Relaxed structures from a DFT study of interstitial H at the coincidence interface of Al-terminated θ-CuAl2(001) with TiN(001)

They can include metastable forms and reference structures, such as a clean host or a free molecule. Learned potentials proposed many of the starting structures, and made any amorphous part.

A slab (Al48Cu24HN32Ti32), relaxed in r2SCAN with the first 28 atoms held:
137
Lattice="6.0007 6.0007 0 -6.0007 6.0007 0 0 0 34.26" pbc="T T F"
N 0.001 3.001 12.831
N -2.999 6.002 12.831
N 3.002 6.001 12.831
N 0.001 9.002 12.831
N 0.001 0.001 12.852
Ti 1.492 1.51 12.868
N -2.999 3.001 12.852
N 3.002 3.001 12.852
Ti -4.491 4.51 12.868
Ti -1.49 4.492 12.868
Ti 1.51 4.51 12.868
N 0.001 6.001 12.852
Ti -1.508 7.493 12.868
Ti 1.492 7.511 12.868
Ti 4.493 7.492 12.868
Ti -1.49 10.493 12.868
Cu 0.001 0.001 14.768
Cu -2.999 3.001 14.768
Cu 3.002 3.001 14.768
Cu 0.001 6.001 14.768
Al 0.996 2.006 15.966
Al -0.994 3.996 15.966
Al -3.994 5.006 15.966
Al 2.007 5.006 15.966
Al -2.004 6.997 15.966
Al 3.997 6.996 15.966
Al 0.996 8.007 15.966
Al -0.994 9.997 15.966
N -1.499 1.501 6.492
N 1.501 1.501 6.494
N -4.499 4.501 6.492
N -1.499 4.501 6.493
N 1.501 4.501 6.492
N 4.502 4.501 6.494
N -1.499 7.502 6.492
N 1.501 7.502 6.493
Ti 0.001 0.001 6.655
Ti -2.999 3.001 6.655
Ti 0.001 3.001 6.654
Ti 3.001 3.001 6.655
Ti -2.999 6.001 6.654
Ti 0.001 6.001 6.655
Ti 3.001 6.002 6.654
Ti 0.001 9.002 6.654
N 0.001 0.001 8.643
N -2.999 3.001 8.643
N 0.001 3.001 8.63
N 3.001 3.001 8.643
N -2.999 6.001 8.631
N 0.001 6.001 8.642
N 3.001 6.001 8.63
N 0.001 9.002 8.63
Ti -1.5 1.5 8.662
Ti 1.501 1.502 8.662
Ti -4.499 4.502 8.662
Ti -1.499 4.501 8.662
Ti 1.502 4.502 8.662
Ti -1.499 7.501 8.662
Ti 1.501 7.502 8.662
Ti -1.499 10.501 8.662
Ti 0.001 3.001 10.745
Ti -2.999 6.001 10.745
Ti 3.001 6.002 10.745
Ti 0.002 9.002 10.744
Ti 0.001 0.001 10.751
N 1.5 1.502 10.803
Ti -2.999 3.001 10.752
Ti 3.002 3.001 10.751
N -4.498 4.503 10.803
N -1.497 4.5 10.802
N 1.503 4.503 10.803
Ti 0.002 6.002 10.752
N -1.501 7.5 10.803
N 1.5 7.503 10.802
N 4.5 7.5 10.803
N -1.497 10.5 10.803
Cu 0.001 0 17.175
Cu -2.999 3.002 17.171
Cu 3.002 3.001 17.175
Cu 0 6.001 17.172
Al 2.047 6.958 18.347
Al -0.951 2.044 18.354
Al 0.956 3.956 18.354
Al -2.045 5.047 18.35
Al 3.956 5.045 18.357
Al -3.958 6.962 18.357
Al -0.952 8.049 18.354
Al 0.952 9.957 18.354
Cu 0 0 19.573
Cu -3 3.002 19.559
Cu 3.002 3.003 19.573
Cu 0.001 6.002 19.56
Al 0.958 2.042 20.742
Al -0.963 3.966 20.739
Al -3.966 5.04 20.74
Al 2.038 5.041 20.742
Al -2.039 6.968 20.739
Al 3.962 6.965 20.739
Al 0.957 8.046 20.73
Al -0.965 9.968 20.756
Cu 0 6.007 21.938
Cu 2.996 9.002 21.937
Cu -0.003 0.006 21.966
Cu 2.994 3.003 21.966
Al -0.963 2.052 23.146
Al 0.951 3.965 23.147
Al -2.043 5.044 23.137
Al 2.038 6.963 23.134
Al -0.967 8.046 23.147
Al 0.956 9.969 23.145
Al 3.96 5.04 23.163
Al -3.969 6.969 23.163
Cu -0.007 6.01 24.331
Cu 2.993 9.007 24.33
Cu -0.006 0.018 24.372
Cu 2.983 3.008 24.374
Al -0.956 3.958 25.52
Al -3.957 5.074 25.489
Al 2.034 5.066 25.505
Al -2.076 6.958 25.492
Al 3.934 6.968 25.505
Al 0.93 8.071 25.49
Al -0.964 9.967 25.54
Al 0.972 2.029 25.607
Cu -0.004 0.019 26.836
Cu -3.013 3.031 26.788
Cu 2.983 3.003 26.84
Cu -0.032 6.015 26.789
Al -0.956 2.112 27.748
Al 3.877 5.125 27.748
Al -2.234 5.232 27.682
Al 0.889 3.959 27.75
Al 2.028 6.971 27.755
Al -0.932 8.085 27.755
Al 0.922 9.939 27.756
Al -4.12 7.119 28.18
H -4.411 7.393 29.728

A slab (Al48Cu24HN32Ti32), relaxed in r2SCAN with the first 28 atoms held:
137
Lattice="6.0007 6.0007 0 -6.0007 6.0007 0 0 0 34.26" pbc="T T F"
N 0.001 3.001 12.831
N -2.999 6.002 12.831
N 3.002 6.001 12.831
N 0.001 9.002 12.831
N 0.001 0.001 12.852
Ti 1.492 1.51 12.868
N -2.999 3.001 12.852
N 3.002 3.001 12.852
Ti -4.491 4.51 12.868
Ti -1.49 4.492 12.868
Ti 1.51 4.51 12.868
N 0.001 6.001 12.852
Ti -1.508 7.493 12.868
Ti 1.492 7.511 12.868
Ti 4.493 7.492 12.868
Ti -1.49 10.493 12.868
Cu 0.001 0.001 14.768
Cu -2.999 3.001 14.768
Cu 3.002 3.001 14.768
Cu 0.001 6.001 14.768
Al 0.996 2.006 15.966
Al -0.994 3.996 15.966
Al -3.994 5.006 15.966
Al 2.007 5.006 15.966
Al -2.004 6.997 15.966
Al 3.997 6.996 15.966
Al 0.996 8.007 15.966
Al -0.994 9.997 15.966
N -1.5 1.501 6.492
N 1.5 1.501 6.494
N -4.5 4.501 6.492
N -1.5 4.501 6.494
N 1.501 4.501 6.492
N 4.501 4.501 6.494
N -1.5 7.502 6.492
N 1.501 7.502 6.494
Ti 0.001 0.001 6.655
Ti -3 3.001 6.655
Ti 0.001 3.001 6.654
Ti 3.001 3.001 6.655
Ti -3 6.002 6.654
Ti 0 6.002 6.655
Ti 3.001 6.001 6.654
Ti 0 9.002 6.654
N 0.001 0.001 8.643
N -3 3.001 8.643
N 0.001 3.001 8.631
N 3.001 3.001 8.643
N -3 6.001 8.63
N 0.001 6.002 8.643
N 3.001 6.001 8.63
N 0.001 9.002 8.63
Ti -1.5 1.501 8.662
Ti 1.5 1.502 8.662
Ti -4.499 4.502 8.662
Ti -1.499 4.5 8.662
Ti 1.501 4.502 8.662
Ti 4.501 4.501 8.662
Ti -1.499 7.5 8.662
Ti 1.501 7.502 8.662
Ti 0.001 3.001 10.745
Ti -3 6.002 10.745
Ti 3.001 6.001 10.745
Ti 0.001 9.002 10.745
Ti 0.001 0.001 10.751
N 1.5 1.502 10.803
Ti -3 3.001 10.752
Ti 3.001 3.001 10.752
N -4.498 4.503 10.803
N -1.498 4.5 10.802
N 1.503 4.503 10.803
Ti 0.001 6.001 10.751
N -1.501 7.5 10.803
N 1.499 7.503 10.802
N 4.5 7.5 10.802
N -1.498 10.5 10.802
Cu 0.001 0.001 17.174
Cu -2.999 3 17.172
Cu 3.002 3.001 17.173
Cu 0.002 6.001 17.173
Al -0.951 2.045 18.353
Al 0.954 3.956 18.353
Al -2.044 5.043 18.351
Al 3.955 5.046 18.351
Al -3.954 6.959 18.351
Al 2.048 6.957 18.35
Al -0.952 8.046 18.354
Al 0.955 9.957 18.354
Cu 0 0.001 19.57
Cu -2.998 2.999 19.569
Cu 3.001 3.002 19.569
Cu 0.003 6.001 19.569
Al 0.962 2.039 20.741
Al -0.96 3.962 20.74
Al -3.956 5.042 20.733
Al 2.043 5.042 20.736
Al -2.042 6.96 20.732
Al 3.96 6.961 20.737
Al 0.963 8.04 20.74
Al -0.96 9.963 20.741
Cu -3 3.001 21.957
Cu -5.999 6 21.957
Cu 0.001 6.002 21.956
Cu -2.998 9.002 21.957
Al -0.965 2.036 23.135
Al 0.968 3.966 23.135
Al 3.961 5.042 23.142
Al -2.048 5.05 23.133
Al -3.951 6.953 23.134
Al 2.043 6.96 23.14
Al -0.959 8.042 23.133
Al 0.962 9.962 23.134
Cu -3.004 3.006 24.358
Cu -5.995 5.996 24.358
Cu -0.004 6.008 24.355
Cu -2.993 8.997 24.358
Al 0.932 2.068 25.453
Al -0.928 3.934 25.451
Al -3.944 5.055 25.516
Al 2.056 5.054 25.509
Al -2.054 6.948 25.516
Al 3.947 6.95 25.512
Al 0.954 8.048 25.507
Al -0.952 9.957 25.51
Cu -3.002 3.004 26.821
Cu -5.997 5.998 26.823
Cu -0.002 6.004 26.818
Cu -2.995 8.999 26.822
Al -0.916 2.084 27.738
Al 0.922 3.923 27.738
Al -2.01 5.012 27.678
Al 3.915 5.088 27.746
Al 2.081 6.92 27.747
Al -3.985 6.988 27.679
Al -0.894 8.103 27.719
Al 0.896 9.897 27.718
H -2.997 5.999 28.747

A slab (Al48Cu24HN32Ti32), relaxed in r2SCAN with the first 28 atoms held:
137
Lattice="6.0007 6.0007 0 -6.0007 6.0007 0 0 0 34.26" pbc="T T F"
N 0.001 3.001 12.831
N -2.999 6.002 12.831
N 3.002 6.001 12.831
N 0.001 9.002 12.831
N 0.001 0.001 12.852
Ti 1.492 1.51 12.868
N -2.999 3.001 12.852
N 3.002 3.001 12.852
Ti -4.491 4.51 12.868
Ti -1.49 4.492 12.868
Ti 1.51 4.51 12.868
N 0.001 6.001 12.852
Ti -1.508 7.493 12.868
Ti 1.492 7.511 12.868
Ti 4.493 7.492 12.868
Ti -1.49 10.493 12.868
Cu 0.001 0.001 14.768
Cu -2.999 3.001 14.768
Cu 3.002 3.001 14.768
Cu 0.001 6.001 14.768
Al 0.996 2.006 15.966
Al -0.994 3.996 15.966
Al -3.994 5.006 15.966
Al 2.007 5.006 15.966
Al -2.004 6.997 15.966
Al 3.997 6.996 15.966
Al 0.996 8.007 15.966
Al -0.994 9.997 15.966
N -1.499 1.501 6.492
N 1.501 1.501 6.493
N -4.499 4.501 6.492
N -1.499 4.501 6.493
N 1.502 4.501 6.492
N 4.502 4.501 6.493
N -1.499 7.502 6.492
N 1.502 7.502 6.493
Ti 0.002 0.001 6.655
Ti -2.999 3.001 6.655
Ti 0.001 3.001 6.654
Ti 3.002 3.001 6.655
Ti -2.999 6.001 6.654
Ti 0.001 6.001 6.655
Ti 3.002 6.002 6.654
Ti 0.002 9.002 6.654
N 0.002 0.001 8.642
N -2.999 3.001 8.643
N 0.001 3.001 8.63
N 3.002 3.001 8.643
N -2.999 6.001 8.63
N 0.001 6.001 8.643
N 3.002 6.001 8.63
N 0.002 9.002 8.63
Ti -1.499 1.5 8.662
Ti 1.502 1.502 8.662
Ti -4.499 4.502 8.662
Ti -1.498 4.501 8.661
Ti 1.502 4.502 8.662
Ti -1.499 7.501 8.662
Ti 1.501 7.502 8.661
Ti -1.499 10.501 8.662
Ti 0.001 3.001 10.745
Ti -2.999 6.001 10.745
Ti 3.002 6.002 10.745
Ti 0.002 9.002 10.745
Ti 0.001 0.001 10.752
N -1.5 1.499 10.803
N 1.5 1.502 10.803
Ti -2.999 3.001 10.752
Ti 3.002 3.001 10.752
N -4.498 4.503 10.803
N -1.497 4.5 10.802
N 1.503 4.503 10.803
Ti 0.002 6.001 10.752
N -1.501 7.5 10.803
N 1.5 7.503 10.802
N -1.497 10.5 10.802
Cu 0.002 0.001 17.175
Cu -3 2.999 17.163
Cu 0.001 6.001 17.175
Cu -2.999 9.001 17.18
Al -0.953 2.043 18.348
Al -2.041 5.042 18.345
Al 2.046 6.955 18.344
Al 0.95 9.955 18.344
Al 0.954 3.953 18.356
Al 3.953 5.042 18.357
Al -3.951 6.954 18.36
Al -0.953 8.046 18.359
Cu 2.999 8.999 19.547
Cu 0.003 5.999 19.573
Cu 5.998 5.999 19.572
Cu -3.002 8.997 19.584
Al -0.957 3.956 20.724
Al -3.966 5.038 20.721
Al 3.953 6.954 20.723
Al 0.957 8.035 20.731
Al 0.963 2.036 20.763
Al 2.041 5.027 20.76
Al -2.044 6.96 20.756
Al -0.967 9.952 20.757
Cu 2.999 9.001 21.916
Cu -0.002 5.991 21.96
Cu 5.992 5.992 21.956
Cu -3.001 8.99 21.989
Al -0.951 2.039 23.112
Al -2.057 5.057 23.11
Al 2.041 6.939 23.115
Al 0.927 9.931 23.105
Al 0.983 3.948 23.176
Al 3.95 5.003 23.181
Al -3.974 6.972 23.182
Al -0.994 8.014 23.191
Cu 2.988 9.001 24.275
Cu -0.022 11.97 24.348
Cu -0.006 5.969 24.362
Cu -3.015 8.985 24.458
Al -0.96 3.891 25.443
Al 3.91 6.942 25.434
Al 0.946 8.028 25.444
Al -3.953 5.048 25.465
Al 0.936 1.991 25.562
Al 2.032 5.018 25.588
Al -2.05 6.946 25.578
Al -0.963 9.932 25.568
Cu 2.967 8.995 26.69
Cu 0.009 5.927 26.819
Cu -0.028 11.964 26.811
Cu -3.008 8.987 27.039
Al 0.668 3.733 27.694
Al -2.048 4.958 27.749
Al -0.77 8.021 27.745
Al 0.977 9.936 27.742
Al -1.16 1.921 27.82
Al 3.856 5.277 27.752
Al -3.904 6.769 27.753
Al 1.979 7.069 27.789
H 3.392 3.733 28.455

A slab (Al48Cu24HN32Ti32), relaxed in r2SCAN with the first 28 atoms held:
137
Lattice="6.0007 6.0007 0 -6.0007 6.0007 0 0 0 34.26" pbc="T T F"
N 0.001 3.001 12.831
N -2.999 6.002 12.831
N 3.002 6.001 12.831
N 0.001 9.002 12.831
N 0.001 0.001 12.852
Ti 1.492 1.51 12.868
N -2.999 3.001 12.852
N 3.002 3.001 12.852
Ti -4.491 4.51 12.868
Ti -1.49 4.492 12.868
Ti 1.51 4.51 12.868
N 0.001 6.001 12.852
Ti -1.508 7.493 12.868
Ti 1.492 7.511 12.868
Ti 4.493 7.492 12.868
Ti -1.49 10.493 12.868
Cu 0.001 0.001 14.768
Cu -2.999 3.001 14.768
Cu 3.002 3.001 14.768
Cu 0.001 6.001 14.768
Al 0.996 2.006 15.966
Al -0.994 3.996 15.966
Al -3.994 5.006 15.966
Al 2.007 5.006 15.966
Al -2.004 6.997 15.966
Al 3.997 6.996 15.966
Al 0.996 8.007 15.966
Al -0.994 9.997 15.966
H -2.999 6.001 4.668
Ti -2.999 6.002 6.422
N -1.497 1.503 6.495
N 1.491 1.51 6.521
N -1.488 4.492 6.521
N 1.5 4.5 6.495
N -1.489 7.511 6.521
N 1.5 7.504 6.497
N -1.496 10.5 6.496
N 1.492 10.493 6.522
Ti -0.002 0.002 6.647
Ti -2.998 2.999 6.646
Ti 3.001 3.004 6.646
Ti 0.005 6 6.647
Ti 0.002 3.001 6.658
Ti 3.002 6.002 6.65
Ti 0.002 9.002 6.658
N 0.003 0.002 8.637
N -2.998 3.003 8.638
N 0.002 3.001 8.626
N -2.999 6.002 8.634
N 0.001 6.001 8.637
N 3.002 6.002 8.627
N -2.999 9 8.638
N 0.002 9.002 8.628
Ti -1.497 1.505 8.658
Ti -4.464 4.535 8.655
Ti -1.534 4.535 8.655
Ti 1.5 4.497 8.658
Ti -4.463 7.468 8.655
Ti -1.534 7.468 8.655
Ti 1.499 7.508 8.658
Ti -1.495 10.496 8.658
Ti 0.002 3.001 10.746
Ti 3 3.007 10.749
Ti 0.007 6 10.749
Ti 3.002 6.001 10.741
Ti 5.997 6.003 10.749
Ti 0.001 9.002 10.745
Ti 3.004 8.996 10.749
N -1.5 1.499 10.802
N 1.499 1.503 10.802
N -4.499 4.503 10.802
N -1.496 4.499 10.802
N 1.503 4.503 10.802
Ti -2.999 6.002 10.768
N -1.499 7.5 10.802
N 1.499 7.503 10.801
N -1.496 10.5 10.801
Cu 0.002 0.001 17.173
Cu -2.999 3.001 17.173
Cu 3.002 3.001 17.173
Cu 0.002 6.001 17.173
Al -0.951 2.046 18.352
Al 0.954 3.956 18.352
Al -2.044 5.045 18.351
Al 3.956 5.045 18.351
Al -3.954 6.958 18.352
Al 2.047 6.958 18.351
Al -0.951 8.047 18.352
Al 0.954 9.957 18.352
Cu 0.001 0.001 19.568
Cu -2.999 3.001 19.567
Cu 3.002 3.001 19.567
Cu 0.001 6.002 19.568
Al 0.962 2.04 20.74
Al -0.959 3.963 20.739
Al -3.96 5.04 20.737
Al 2.041 5.04 20.737
Al -2.038 6.964 20.737
Al 3.962 6.963 20.737
Al 0.962 8.04 20.739
Al -0.96 9.964 20.74
Cu 0.001 0.001 21.952
Cu -2.999 3.002 21.951
Cu 3.002 3.002 21.952
Cu 0.001 6.002 21.952
Al -0.96 2.041 23.143
Al 0.962 3.962 23.143
Al -2.038 5.041 23.142
Al 3.962 5.041 23.142
Al -3.96 6.963 23.142
Al 2.041 6.963 23.142
Al -0.96 8.042 23.143
Al 0.962 9.963 23.143
Cu 0.001 0.001 24.351
Cu -2.999 3.002 24.35
Cu 3.002 3.002 24.351
Cu 0.001 6.002 24.35
Al 0.949 2.052 25.511
Al -0.946 3.951 25.51
Al -3.946 5.054 25.509
Al 2.055 5.054 25.509
Al -2.052 6.951 25.509
Al 3.949 6.951 25.509
Al 0.949 8.053 25.51
Al -0.947 9.952 25.511
Cu 0.001 0.002 26.813
Cu -2.999 3.002 26.811
Cu 3.002 3.002 26.812
Cu 0.001 6.002 26.811
Al -0.918 2.083 27.746
Al 0.92 3.921 27.746
Al -2.078 5.082 27.748
Al 3.921 5.083 27.748
Al -3.918 6.921 27.748
Al 2.081 6.923 27.748
Al -0.918 8.083 27.746
Al 0.92 9.921 27.745
